Relaxed structures: Fm-3m LaMg3(111) on P42/mnm MgF2(100)

4 cells of LaMg3(111) on 7 of MgF2(100), with [10-1] along [01-1]; the film is strained by +4.5% and −3.8% in the plane and +0.1% along its normal. The learned potential PET-MAD placed the film on the substrate, for up to three pairs of terminations. DFT then relaxed up to 6 Å on each side of the interface, with the rest of the substrate held and the rest of the film rigid, and the same atoms of each slab alone.

The interface (112 F, 12 La and 92 Mg atoms), relaxed in r2SCAN+rVV10:
216
Lattice="3.0267 4.5863 0 -15.1333 9.1727 0 0 0 46.08" pbc="T T F"
F -0.001 1.638 7.096
F -9.081 6.224 7.096
F -6.054 6.224 7.096
F -3.028 6.224 7.096
F -0.001 6.224 7.096
F -12.108 10.811 7.096
F -9.081 10.811 7.096
Mg -1.514 2.237 8.078
Mg -10.594 6.823 8.078
Mg -7.567 6.823 8.078
Mg -4.541 6.823 8.078
Mg -1.514 6.823 8.078
Mg -13.621 11.409 8.078
Mg -10.594 11.409 8.078
F -3.027 3.308 8.925
F 0 3.308 8.925
F -12.107 7.894 8.925
F -9.08 7.894 8.925
F -6.054 7.894 8.925
F -3.027 7.894 8.925
F -12.107 12.48 8.925
F -1.514 0.953 9.538
F -7.567 5.539 9.538
F -4.541 5.539 9.538
F -1.514 5.539 9.538
F -13.621 10.126 9.538
F -10.594 10.126 9.538
F -7.567 10.126 9.538
Mg -0.001 0.003 10.416
Mg -6.054 4.589 10.416
Mg -3.027 4.589 10.416
Mg -0.001 4.589 10.416
Mg -12.107 9.176 10.416
Mg -9.081 9.176 10.416
Mg -6.054 9.176 10.416
F -4.54 3.659 11.304
F -1.514 3.659 11.304
F 1.513 3.659 11.304
F -10.594 8.246 11.304
F -7.567 8.246 11.304
F -4.54 8.246 11.304
F -10.594 12.832 11.304
F 0 1.375 11.825
F -9.08 5.961 11.825
F -6.053 5.961 11.825
F -3.027 5.961 11.825
F 0 5.961 11.825
F -12.107 10.547 11.825
F -9.08 10.547 11.825
Mg -1.513 2.293 12.726
Mg 1.513 2.293 12.726
Mg -10.593 6.88 12.726
Mg -7.567 6.88 12.726
Mg -4.54 6.88 12.726
Mg -1.513 6.879 12.726
Mg -10.593 11.466 12.726
F -3.027 3.198 13.631
F 0 3.198 13.631
F -12.107 7.784 13.631
F -9.08 7.784 13.631
F -6.053 7.784 13.631
F -3.027 7.784 13.631
F -12.107 12.371 13.631
F -7.567 5.491 14.114
F -4.54 5.491 14.114
F -1.513 5.491 14.114
F 1.513 5.491 14.114
F -13.62 10.078 14.114
F -10.593 10.078 14.114
F -7.567 10.078 14.114
Mg 0 0 15.019
Mg -6.053 4.586 15.019
Mg -3.027 4.586 15.019
Mg 0 4.586 15.019
Mg -12.107 9.173 15.019
Mg -9.08 9.173 15.019
Mg -6.053 9.173 15.019
F -4.54 3.682 15.924
F -1.513 3.681 15.924
F 1.513 3.681 15.924
F -13.62 8.268 15.924
F -10.593 8.268 15.924
F -7.567 8.268 15.924
F -4.54 8.268 15.924
F 0 1.388 16.407
F -9.08 5.975 16.407
F -6.053 5.975 16.407
F -3.027 5.975 16.407
F 0 5.975 16.407
F -12.107 10.561 16.407
F -9.08 10.561 16.407
Mg -1.513 2.293 17.312
Mg 1.513 2.293 17.312
Mg -10.593 6.88 17.312
Mg -7.567 6.88 17.312
Mg -4.54 6.88 17.312
Mg -1.513 6.879 17.312
Mg -10.593 11.466 17.312
F -3.027 3.198 18.217
F 0 3.198 18.217
F -12.107 7.784 18.217
F -9.08 7.784 18.217
F -6.053 7.784 18.217
F -3.027 7.784 18.217
F -12.107 12.371 18.217
F -7.567 5.491 18.701
F -4.54 5.491 18.701
F -1.513 5.491 18.701
F 1.513 5.491 18.701
F -13.62 10.078 18.701
F -10.593 10.078 18.701
F -7.567 10.078 18.701
Mg 0 0 19.605
Mg -6.053 4.586 19.605
Mg -3.027 4.586 19.605
Mg 0 4.586 19.605
Mg -12.107 9.173 19.605
Mg -9.08 9.173 19.605
Mg -6.053 9.173 19.605
F -4.533 3.641 20.489
F 1.505 3.647 20.474
F -1.51 3.671 20.512
F -10.602 8.24 20.479
F -7.556 8.243 20.483
F -4.548 8.242 20.487
F -10.582 12.832 20.491
F -3.027 5.939 21.044
F -9.076 5.955 21.025
F -12.1 10.537 21.024
F -0.009 1.352 21.073
F -6.053 5.933 21.07
F 0.012 5.945 21.057
F -9.077 10.516 21.066
Mg -10.575 6.898 21.912
Mg -7.578 6.904 21.921
Mg -4.527 6.902 21.922
Mg -1.515 6.854 21.949
Mg -13.609 11.477 21.913
Mg -10.599 11.481 21.922
Mg -1.518 2.343 21.952
F -9.082 7.931 22.688
F -3.011 7.901 22.708
F -12.114 12.498 22.679
F -3.063 3.251 22.809
F 0.042 3.262 22.814
F -12.087 7.809 22.802
F -6.057 7.824 22.797
F -1.535 1.031 23.432
F -7.647 5.604 23.419
F -4.479 5.62 23.431
F -13.529 10.173 23.415
F -10.665 10.182 23.422
F -7.49 10.196 23.42
F -1.533 5.529 23.471
Mg 0.036 0.059 24.099
Mg -6.063 4.68 24.111
Mg -9.074 9.277 24.122
Mg -3.057 4.482 24.343
Mg 0.028 4.563 24.337
Mg -12.079 9.029 24.349
Mg -6.069 9.06 24.332
F -10.683 12.69 24.906
F -1.488 3.438 24.973
F -7.694 8.198 24.988
F -4.443 8.178 24.96
F -4.715 3.721 25.107
F 1.683 3.737 25.123
F -10.428 8.239 25.06
La -11.767 12.031 26.997
La -8.945 7.565 27.058
La -3.362 7.598 27.075
La -1.26 2.745 27.284
Mg -6.217 6.055 28.211
Mg -8.784 10.642 28.163
Mg -0.957 5.798 28.265
Mg -13.982 10.182 28.427
Mg -6.081 9.068 29.215
Mg -3.755 4.386 29.315
Mg -11.348 8.987 29.377
Mg 1.401 4.299 29.476
Mg -11.159 12.004 30.334
Mg -8.855 7.445 30.351
Mg -3.599 7.461 30.356
Mg -1.315 2.831 30.528
La -6.269 5.907 31.468
La -1.006 5.913 31.487
La -8.526 10.485 31.471
La -13.838 10.465 31.554
Mg -3.649 4.371 32.63
Mg 1.648 4.371 32.63
Mg -11.216 8.958 32.63
Mg -5.919 8.958 32.63
Mg -1.193 2.841 33.712
Mg -8.759 7.427 33.712
Mg -3.463 7.427 33.712
Mg -11.029 12.013 33.712
Mg -6.237 5.896 34.704
Mg -0.941 5.895 34.704
Mg -13.804 10.482 34.704
Mg -8.507 10.482 34.704
La -3.623 4.364 35.892
La 1.674 4.364 35.892
La -11.19 8.951 35.892
La -5.893 8.951 35.892
Mg -1.051 2.836 37.428
Mg -8.618 7.422 37.428
Mg -3.321 7.422 37.428
Mg -10.888 12.008 37.428
Mg -6.064 5.891 37.74
Mg -0.767 5.891 37.74
Mg -13.63 10.478 37.74
Mg -8.334 10.478 37.74
Mg -3.522 4.374 38.983
Mg 1.774 4.374 38.983
Mg -11.089 8.96 38.983
Mg -5.792 8.96 38.983

The strained slab of Fm-3m LaMg3(111) alone (12 La and 36 Mg atoms), relaxed in r2SCAN+rVV10:
48
Lattice="3.0267 4.5863 0 -15.1333 9.1727 0 0 0 25.6" pbc="T T F"
La -1.288 3.054 6.886
La -8.862 7.632 6.885
La -3.535 7.646 6.892
La -11.103 12.233 6.892
Mg -6.239 6.126 8.005
Mg -0.942 6.108 8.016
Mg -13.804 10.711 8.007
Mg -8.516 10.684 8.017
Mg -3.728 4.58 9.013
Mg 1.577 4.583 9.015
Mg -11.298 9.16 9.014
Mg -5.99 9.169 9.015
Mg -1.23 3.043 10.119
Mg -8.797 7.629 10.118
Mg -3.5 7.625 10.123
Mg -11.068 12.21 10.124
La -6.188 6.102 11.211
La -0.891 6.104 11.213
La -13.756 10.689 11.211
La -8.458 10.69 11.213
Mg -3.558 4.57 12.326
Mg 1.739 4.57 12.326
Mg -11.124 9.156 12.326
Mg -5.828 9.156 12.326
Mg -1.101 3.04 13.409
Mg -8.668 7.626 13.409
Mg -3.371 7.626 13.409
Mg -10.938 12.212 13.409
Mg -6.146 6.094 14.4
Mg -0.849 6.094 14.4
Mg -13.712 10.681 14.4
Mg -8.416 10.681 14.4
La -3.532 4.563 15.588
La 1.765 4.563 15.588
La -11.098 9.149 15.588
La -5.802 9.149 15.588
Mg -0.96 3.034 17.125
Mg -8.527 7.621 17.125
Mg -3.23 7.621 17.125
Mg -10.797 12.207 17.125
Mg -5.972 6.09 17.437
Mg -0.675 6.09 17.437
Mg -13.539 10.677 17.437
Mg -8.242 10.677 17.437
Mg -3.431 4.573 18.68
Mg 1.866 4.573 18.68
Mg -10.998 9.159 18.68
Mg -5.701 9.159 18.68

The interface (112 F, 12 La and 92 Mg atoms), relaxed in r2SCAN+rVV10:
216
Lattice="3.0267 4.5863 0 -15.1333 9.1727 0 0 0 44.8" pbc="T T F"
F -0.001 1.638 7.089
F -9.081 6.224 7.089
F -6.054 6.224 7.089
F -3.028 6.224 7.089
F -0.001 6.224 7.089
F -12.108 10.811 7.089
F -9.081 10.811 7.089
Mg -1.514 2.237 8.071
Mg -10.594 6.823 8.071
Mg -7.567 6.823 8.071
Mg -4.541 6.823 8.071
Mg -1.514 6.823 8.071
Mg -13.621 11.409 8.071
Mg -10.594 11.409 8.071
F -3.027 3.308 8.918
F 0 3.308 8.918
F -12.107 7.894 8.918
F -9.08 7.894 8.918
F -6.054 7.894 8.918
F -3.027 7.894 8.918
F -12.107 12.48 8.918
F -1.514 0.953 9.531
F -7.567 5.539 9.531
F -4.541 5.539 9.531
F -1.514 5.539 9.531
F -13.621 10.126 9.531
F -10.594 10.126 9.531
F -7.567 10.126 9.531
Mg -0.001 0.003 10.409
Mg -6.054 4.589 10.409
Mg -3.027 4.589 10.409
Mg -0.001 4.589 10.409
Mg -12.107 9.176 10.409
Mg -9.081 9.176 10.409
Mg -6.054 9.176 10.409
F -4.54 3.659 11.297
F -1.514 3.659 11.297
F 1.513 3.659 11.297
F -10.594 8.246 11.297
F -7.567 8.246 11.297
F -4.54 8.246 11.297
F -10.594 12.832 11.297
F 0 1.375 11.818
F -9.08 5.961 11.818
F -6.053 5.961 11.818
F -3.027 5.961 11.818
F 0 5.961 11.818
F -12.107 10.547 11.818
F -9.08 10.547 11.818
Mg -1.513 2.293 12.719
Mg 1.513 2.293 12.719
Mg -10.593 6.88 12.719
Mg -7.567 6.88 12.719
Mg -4.54 6.88 12.719
Mg -1.513 6.879 12.719
Mg -10.593 11.466 12.719
F -3.027 3.198 13.623
F 0 3.198 13.623
F -12.107 7.784 13.623
F -9.08 7.784 13.623
F -6.053 7.784 13.623
F -3.027 7.784 13.623
F -12.107 12.371 13.623
F -7.567 5.491 14.107
F -4.54 5.491 14.107
F -1.513 5.491 14.107
F 1.513 5.491 14.107
F -13.62 10.078 14.107
F -10.593 10.078 14.107
F -7.567 10.078 14.107
Mg 0 0 15.012
Mg -6.053 4.586 15.012
Mg -3.027 4.586 15.012
Mg 0 4.586 15.012
Mg -12.107 9.173 15.012
Mg -9.08 9.173 15.012
Mg -6.053 9.173 15.012
F -4.54 3.682 15.916
F -1.513 3.681 15.916
F 1.513 3.681 15.916
F -13.62 8.268 15.916
F -10.593 8.268 15.916
F -7.567 8.268 15.916
F -4.54 8.268 15.916
F 0 1.388 16.4
F -9.08 5.975 16.4
F -6.053 5.975 16.4
F -3.027 5.975 16.4
F 0 5.975 16.4
F -12.107 10.561 16.4
F -9.08 10.561 16.4
Mg -1.513 2.293 17.305
Mg 1.513 2.293 17.305
Mg -10.593 6.88 17.305
Mg -7.567 6.88 17.305
Mg -4.54 6.88 17.305
Mg -1.513 6.879 17.305
Mg -10.593 11.466 17.305
F -3.027 3.198 18.21
F 0 3.198 18.21
F -12.107 7.784 18.21
F -9.08 7.784 18.21
F -6.053 7.784 18.21
F -3.027 7.784 18.21
F -12.107 12.371 18.21
F -7.567 5.491 18.693
F -4.54 5.491 18.693
F -1.513 5.491 18.693
F 1.513 5.491 18.693
F -13.62 10.078 18.693
F -10.593 10.078 18.693
F -7.567 10.078 18.693
Mg 0 0 19.598
Mg -6.053 4.586 19.598
Mg -3.027 4.586 19.598
Mg 0 4.586 19.598
Mg -12.107 9.173 19.598
Mg -9.08 9.173 19.598
Mg -6.053 9.173 19.598
F -4.541 3.661 20.491
F -1.512 3.661 20.482
F 1.521 3.668 20.498
F -13.616 8.261 20.497
F -10.591 8.262 20.506
F -7.567 8.25 20.504
F -4.542 8.251 20.504
F 0.013 1.374 21.017
F -3.028 5.945 21.03
F 0 5.949 21.027
F -9.081 5.955 21.019
F -6.052 5.956 21.016
F -12.105 10.55 21.022
F -9.073 10.563 21.004
Mg -1.501 2.304 21.9
Mg 1.521 2.308 21.927
Mg -10.587 6.888 21.918
Mg -7.568 6.866 21.92
Mg -4.547 6.878 21.924
Mg -1.514 6.888 21.914
Mg -10.582 11.486 21.901
F -3.016 3.249 22.76
F 0.007 3.27 22.759
F -12.095 7.822 22.816
F -9.071 7.811 22.801
F -6.072 7.796 22.817
F -3.032 7.812 22.782
F -12.084 12.409 22.807
F -10.564 10.091 23.301
F -7.583 10.079 23.33
F -1.483 0.964 23.356
F -7.544 5.481 23.355
F -4.56 5.523 23.38
F -1.515 5.561 23.392
F -13.631 10.126 23.384
Mg -3.02 4.557 24.221
Mg 0.013 4.604 24.215
Mg -12.075 9.206 24.24
Mg -9.082 9.21 24.221
Mg -6.069 4.528 24.26
Mg -6.063 9.134 24.257
Mg -15.119 9.164 24.264
F -4.536 3.556 25.021
F -1.48 3.571 25.022
F 1.506 3.607 25.044
F -10.475 8.107 25.111
F -4.541 8.05 25.08
F -10.54 12.774 25.118
F -7.704 8.133 25.164
Mg -9.024 6.885 26.209
Mg -11.185 11.376 26.438
Mg -1.527 2.22 26.521
Mg -4.136 6.707 26.566
La -4.299 3.612 27.5
La 1.182 3.789 27.537
La -11.648 8.494 27.518
La -6.499 8.656 27.59
Mg -6.692 5.49 28.511
Mg -1.591 5.164 28.554
Mg -14.351 9.928 28.581
Mg -9.071 10.096 28.637
Mg -9.23 7.007 29.625
Mg -1.728 2.298 29.706
Mg -3.97 7.003 29.689
Mg -11.561 11.539 29.682
Mg -4.21 3.926 30.745
Mg 1.077 3.896 30.774
Mg -11.772 8.491 30.755
Mg -6.496 8.507 30.785
La -6.822 5.438 31.831
La -1.526 5.437 31.831
La -14.389 10.024 31.831
La -9.092 10.024 31.831
Mg -1.846 2.377 32.907
Mg -9.412 6.964 32.907
Mg -4.116 6.964 32.907
Mg -11.682 11.55 32.907
Mg -4.346 3.921 33.992
Mg 0.951 3.92 33.992
Mg -11.912 8.507 33.992
Mg -6.616 8.507 33.992
Mg -6.845 5.457 34.983
Mg -1.549 5.457 34.983
Mg -14.412 10.043 34.983
Mg -9.115 10.043 34.983
La -1.899 2.396 36.184
La -9.466 6.982 36.184
La -4.169 6.982 36.184
La -11.736 11.568 36.184
Mg -4.511 3.918 37.351
Mg 0.785 3.918 37.351
Mg -12.078 8.505 37.351
Mg -6.781 8.505 37.351
Mg 0.49 0.854 37.943
Mg -7.076 5.441 37.943
Mg -1.78 5.441 37.943
Mg -9.346 10.027 37.943

The strained slab of Fm-3m LaMg3(111) alone (12 La and 36 Mg atoms), relaxed in r2SCAN+rVV10:
48
Lattice="3.0267 4.5863 0 -15.1333 9.1727 0 0 0 25.6" pbc="T T F"
Mg -1.345 2.503 7.035
Mg -3.755 6.841 7.032
Mg -8.888 7.124 7.03
Mg -11.332 11.412 7.041
La 1.308 4.031 8.048
La -11.696 8.375 8.049
La -6.238 8.648 8.041
La -4.127 3.807 8.055
Mg -6.587 5.575 9.05
Mg -14.166 10.127 9.047
Mg -1.428 5.351 9.063
Mg -9.002 9.922 9.067
Mg -1.621 2.374 10.226
Mg -9.191 6.956 10.228
Mg -3.853 7.024 10.213
Mg -11.427 11.598 10.216
Mg -4.103 3.949 11.273
Mg 1.184 3.93 11.271
Mg -11.671 8.533 11.27
Mg -6.383 8.515 11.267
La -6.71 5.467 12.34
La -1.413 5.467 12.34
La -14.277 10.053 12.34
La -8.98 10.053 12.34
Mg -1.733 2.407 13.416
Mg -9.3 6.993 13.416
Mg -4.003 6.993 13.416
Mg -11.57 11.58 13.416
Mg -4.233 3.95 14.5
Mg 1.063 3.95 14.5
Mg -11.8 8.536 14.5
Mg -6.503 8.536 14.5
Mg -6.733 5.486 15.492
Mg -1.436 5.486 15.492
Mg -14.299 10.073 15.492
Mg -9.003 10.073 15.492
La -1.787 2.425 16.692
La -9.353 7.012 16.692
La -4.057 7.012 16.692
La -11.623 11.598 16.692
Mg -4.399 3.948 17.86
Mg 0.898 3.948 17.86
Mg -11.966 8.534 17.86
Mg -6.669 8.534 17.86
Mg -6.964 5.47 18.452
Mg -1.667 5.47 18.452
Mg -14.531 10.056 18.452
Mg -9.234 10.056 18.452

The interface (112 F, 12 La and 92 Mg atoms), relaxed in r2SCAN+rVV10:
216
Lattice="3.0267 4.5863 0 -15.1333 9.1727 0 0 0 44.8" pbc="T T F"
F -0.001 1.638 6.539
F -9.081 6.224 6.539
F -6.054 6.224 6.539
F -3.028 6.224 6.539
F -0.001 6.224 6.539
F -12.108 10.811 6.539
F -9.081 10.811 6.539
Mg -1.514 2.237 7.521
Mg -10.594 6.823 7.521
Mg -7.567 6.823 7.521
Mg -4.541 6.823 7.521
Mg -1.514 6.823 7.521
Mg -13.621 11.409 7.521
Mg -10.594 11.409 7.521
F -3.027 3.308 8.368
F 0 3.308 8.368
F -12.107 7.894 8.368
F -9.08 7.894 8.368
F -6.054 7.894 8.368
F -3.027 7.894 8.368
F -12.107 12.48 8.368
F -1.514 0.953 8.981
F -7.567 5.539 8.981
F -4.541 5.539 8.981
F -1.514 5.539 8.981
F -13.621 10.126 8.981
F -10.594 10.126 8.981
F -7.567 10.126 8.981
Mg -0.001 0.003 9.859
Mg -6.054 4.589 9.859
Mg -3.027 4.589 9.859
Mg -0.001 4.589 9.859
Mg -12.107 9.176 9.859
Mg -9.081 9.176 9.859
Mg -6.054 9.176 9.859
F -4.54 3.659 10.747
F -1.514 3.659 10.747
F 1.513 3.659 10.747
F -10.594 8.246 10.747
F -7.567 8.246 10.747
F -4.54 8.246 10.747
F -10.594 12.832 10.747
F 0 1.375 11.268
F -9.08 5.961 11.268
F -6.053 5.961 11.268
F -3.027 5.961 11.268
F 0 5.961 11.268
F -12.107 10.547 11.268
F -9.08 10.547 11.268
Mg -1.513 2.293 12.168
Mg 1.513 2.293 12.168
Mg -10.593 6.88 12.168
Mg -7.567 6.88 12.168
Mg -4.54 6.88 12.168
Mg -1.513 6.879 12.168
Mg -10.593 11.466 12.168
F -3.027 3.198 13.073
F 0 3.198 13.073
F -12.107 7.784 13.073
F -9.08 7.784 13.073
F -6.053 7.784 13.073
F -3.027 7.784 13.073
F -12.107 12.371 13.073
F -7.567 5.491 13.557
F -4.54 5.491 13.557
F -1.513 5.491 13.557
F 1.513 5.491 13.557
F -13.62 10.078 13.557
F -10.593 10.078 13.557
F -7.567 10.078 13.557
Mg 0 0 14.462
Mg -6.053 4.586 14.462
Mg -3.027 4.586 14.462
Mg 0 4.586 14.462
Mg -12.107 9.173 14.462
Mg -9.08 9.173 14.462
Mg -6.053 9.173 14.462
F -4.54 3.682 15.367
F -1.513 3.681 15.367
F 1.513 3.681 15.367
F -13.62 8.268 15.367
F -10.593 8.268 15.367
F -7.567 8.268 15.367
F -4.54 8.268 15.367
F 0 1.388 15.85
F -9.08 5.975 15.85
F -6.053 5.975 15.85
F -3.027 5.975 15.85
F 0 5.975 15.85
F -12.107 10.561 15.85
F -9.08 10.561 15.85
Mg -1.513 2.293 16.755
Mg 1.513 2.293 16.755
Mg -10.593 6.88 16.755
Mg -7.567 6.88 16.755
Mg -4.54 6.88 16.755
Mg -1.513 6.879 16.755
Mg -10.593 11.466 16.755
F -3.027 3.198 17.66
F 0 3.198 17.66
F -12.107 7.784 17.66
F -9.08 7.784 17.66
F -6.053 7.784 17.66
F -3.027 7.784 17.66
F -12.107 12.371 17.66
F -7.567 5.491 18.143
F -4.54 5.491 18.143
F -1.513 5.491 18.143
F 1.513 5.491 18.143
F -13.62 10.078 18.143
F -10.593 10.078 18.143
F -7.567 10.078 18.143
Mg 0 0 19.048
Mg -6.053 4.586 19.048
Mg -3.027 4.586 19.048
Mg 0 4.586 19.048
Mg -12.107 9.173 19.048
Mg -9.08 9.173 19.048
Mg -6.053 9.173 19.048
F -4.528 3.667 19.948
F -1.521 3.663 19.943
F -10.594 8.245 19.935
F -4.542 8.243 19.94
F -7.564 8.251 19.931
F -10.601 12.845 19.944
F 1.52 3.661 19.951
F 0.003 1.37 20.482
F -6.047 5.943 20.497
F -0.001 5.946 20.518
F -9.084 5.951 20.485
F -3.019 5.956 20.482
F -12.106 10.541 20.503
F -9.082 10.54 20.49
Mg -1.504 2.316 21.375
Mg 1.512 2.295 21.397
Mg -10.595 6.892 21.381
Mg -7.566 6.913 21.352
Mg -4.531 6.883 21.386
Mg -1.516 6.915 21.386
Mg -10.596 11.512 21.376
F 0.002 3.303 22.186
F -12.101 7.891 22.195
F -9.078 7.874 22.199
F -6.046 7.86 22.225
F -3.03 7.889 22.187
F -3.01 3.24 22.319
F -12.124 12.424 22.306
F -7.582 5.647 22.843
F -1.451 1.023 22.872
F -4.502 5.586 22.905
F -1.572 5.61 22.873
F -13.655 10.163 22.91
F -10.566 10.233 22.855
F -7.562 10.183 22.9
Mg -6.071 4.613 23.625
Mg 0.002 4.671 23.554
Mg -9.098 9.145 23.679
Mg -12.076 9.2 23.652
Mg -6.026 9.159 23.702
Mg -12.127 13.692 23.84
Mg -3.005 4.533 23.854
F -7.567 8.261 24.541
F -10.607 8.359 24.523
F -4.634 3.66 24.562
F -1.338 3.796 24.641
F 1.343 3.771 24.621
F -13.526 8.255 24.587
F -4.499 8.406 24.55
Mg 0.04 3.252 26.275
Mg -5.171 3.137 26.426
Mg -7.553 7.758 26.463
Mg -9.949 12.347 26.455
Mg -10.29 6.271 27.619
Mg -4.951 6.269 27.599
Mg -12.573 10.836 27.641
Mg -2.674 1.688 27.674
Mg -7.71 4.751 27.915
Mg -0.157 0.183 28.015
Mg -2.406 4.777 27.977
Mg -10.009 9.337 27.972
La -5.144 3.26 29.577
La 0.134 3.265 29.557
La -12.731 7.82 29.582
La -7.421 7.823 29.56
Mg -2.53 1.714 30.727
Mg -10.107 6.289 30.711
Mg -4.793 6.305 30.709
Mg -12.396 10.875 30.713
Mg -0.021 0.179 31.771
Mg -7.588 4.765 31.771
Mg -2.291 4.765 31.771
Mg -9.858 9.352 31.771
Mg -5.135 3.233 32.853
Mg 0.162 3.233 32.853
Mg -12.701 7.82 32.853
Mg -7.405 7.82 32.853
La -2.51 1.703 33.881
La -10.076 6.289 33.881
La -4.78 6.289 33.881
La -12.346 10.876 33.881
Mg 0.107 0.174 34.999
Mg -7.46 4.761 34.999
Mg -2.163 4.761 34.999
Mg -9.73 9.347 34.999
Mg -4.969 3.222 36.096
Mg 0.327 3.222 36.096
Mg -12.536 7.808 36.096
Mg -7.239 7.808 36.096
Mg -2.455 1.688 37.038
Mg -10.021 6.274 37.038
Mg -4.725 6.274 37.038
Mg -12.291 10.86 37.038
La -7.422 4.744 38.197
La -2.125 4.744 38.197
La -14.988 9.33 38.197
La -9.692 9.33 38.197

The strained slab of Fm-3m LaMg3(111) alone (12 La and 36 Mg atoms), relaxed in r2SCAN+rVV10:
48
Lattice="3.0267 4.5863 0 -15.1333 9.1727 0 0 0 25.6" pbc="T T F"
Mg -5.256 3.324 6.96
Mg 0.043 3.318 6.959
Mg -12.822 7.906 6.962
Mg -7.527 7.907 6.963
Mg -2.699 1.793 8.121
Mg -10.266 6.379 8.123
Mg -4.968 6.382 8.122
Mg -12.535 10.966 8.123
Mg -0.156 0.265 8.464
Mg -7.722 4.853 8.467
Mg -2.427 4.851 8.454
Mg -9.993 9.436 8.469
La -5.16 3.325 10.007
La 0.134 3.329 10.007
La -12.729 7.913 10.009
La -7.428 7.917 10.011
Mg -2.544 1.794 11.181
Mg -10.109 6.384 11.181
Mg -4.814 6.378 11.181
Mg -12.384 10.966 11.181
Mg -0.023 0.257 12.232
Mg -7.59 4.843 12.232
Mg -2.293 4.843 12.232
Mg -9.86 9.43 12.232
Mg -5.137 3.311 13.315
Mg 0.16 3.311 13.315
Mg -12.703 7.898 13.315
Mg -7.407 7.898 13.315
La -2.511 1.781 14.342
La -10.078 6.367 14.342
La -4.781 6.367 14.342
La -12.348 10.953 14.342
Mg 0.105 0.252 15.461
Mg -7.462 4.839 15.461
Mg -2.165 4.839 15.461
Mg -9.732 9.425 15.461
Mg -4.971 3.299 16.557
Mg 0.325 3.299 16.557
Mg -12.538 7.886 16.557
Mg -7.241 7.886 16.557
Mg -2.457 1.766 17.499
Mg -10.023 6.352 17.499
Mg -4.727 6.352 17.499
Mg -12.293 10.938 17.499
La 0.143 0.235 18.659
La -7.423 4.821 18.659
La -2.127 4.821 18.659
La -9.693 9.408 18.659
